Relaxed surfaces of CdY2Ni2 (P4/mbm)

Miller indices refer to the conventional cell with roughly a = 7.3 Å, c = 3.7 Å. A slab's termination, or an adsorbate's site, needn't be the most stable one. Unless it was free, the lattice is the bulk crystal's, which may come from another functional.

A (201) slab (6 Cd, 12 Ni and 12 Y atoms), relaxed in RPBE:
30
Lattice="7.4628 0 0 0 10.5815 0 0 0 21.8223" pbc="T T F"
Ni 4.774 3.336 7.909
Ni 6.42 8.627 7.909
Y 5.008 0.472 7.981
Y 6.186 5.763 7.981
Cd 0.018 2.703 8.29
Cd 3.713 7.993 8.29
Y 2.473 4.942 8.744
Y 1.258 10.233 8.744
Ni 2.853 2.085 8.826
Ni 0.879 7.375 8.826
Ni 6.535 0.603 10.254
Ni 4.659 5.894 10.254
Y 5.06 3.079 10.539
Y 6.134 8.37 10.539
Cd 3.731 0.027 10.911
Cd 0 5.318 10.911
Y 1.328 2.266 11.283
Y 2.403 7.557 11.283
Ni 2.804 4.743 11.569
Ni 0.927 10.033 11.569
Ni 6.584 3.261 12.997
Ni 4.61 8.552 12.997
Y 6.204 0.404 13.078
Y 4.99 5.694 13.078
Cd 3.749 2.643 13.533
Cd 7.445 7.934 13.533
Y 1.277 4.874 13.841
Y 2.455 10.164 13.841
Ni 1.043 2.01 13.913
Ni 2.689 7.301 13.913

A (201) slab with N added as an adsorbate (6 Cd, 1 N, 12 Ni and 12 Y atoms), relaxed in RPBE with the first 16 atoms held:
31
Lattice="7.4628 0 0 0 10.5815 0 0 0 21.8223" pbc="T T F"
Y 5.008 0.472 6.731
Ni 4.774 3.336 6.659
Y 6.186 5.763 6.731
Ni 6.42 8.627 6.659
Cd 0.018 2.703 7.04
Cd 3.713 7.993 7.04
Y 2.473 4.942 7.494
Y 1.258 10.233 7.494
Ni 2.853 2.085 7.576
Ni 0.879 7.375 7.576
Ni 6.535 0.603 9.004
Ni 4.659 5.894 9.004
Y 5.06 3.079 9.289
Y 6.134 8.37 9.289
Cd 3.731 0.027 9.661
Cd 0 5.318 9.661
Y 1.342 2.3 10.011
Y 2.402 7.56 10.124
Ni 2.785 4.728 10.278
Ni 0.92 10.069 10.309
Ni 6.547 3.266 11.741
Y 6.209 0.467 11.837
Ni 4.647 8.741 11.794
Y 5.038 5.825 11.857
N 2.84 5.852 11.876
Cd 3.771 2.697 12.319
Cd 7.44 8.063 12.388
Ni 1.073 2.092 12.637
Y 2.446 10.268 12.627
Y 1.161 4.914 12.806
Ni 2.654 7.528 12.805

A (201) slab with N added as an adsorbate (6 Cd, 1 N, 12 Ni and 12 Y atoms), relaxed in RPBE with the first 16 atoms held:
31
Lattice="7.4628 0 0 0 10.5815 0 0 0 21.8223" pbc="T T F"
Y 5.008 0.472 6.731
Ni 4.774 3.336 6.659
Y 6.186 5.763 6.731
Ni 6.42 8.627 6.659
Cd 0.018 2.703 7.04
Cd 3.713 7.993 7.04
Y 2.473 4.942 7.494
Y 1.258 10.233 7.494
Ni 2.853 2.085 7.576
Ni 0.879 7.375 7.576
Ni 6.535 0.603 9.004
Ni 4.659 5.894 9.004
Y 5.06 3.079 9.289
Y 6.134 8.37 9.289
Cd 3.731 0.027 9.661
Cd 0 5.318 9.661
Y 1.327 2.273 10.003
Y 2.413 7.596 10.018
Ni 2.763 4.747 10.169
Ni 0.939 10.04 10.336
Ni 6.565 3.191 11.717
Ni 4.614 8.699 11.676
Y 6.209 0.423 11.819
Y 4.954 5.723 11.994
Cd 3.78 2.64 12.266
Cd 0.01 7.982 12.251
Ni 1.062 1.975 12.617
Y 2.485 10.223 12.645
Y 1.362 4.841 12.718
Ni 2.667 7.47 12.705
N 3.188 5.806 13.233
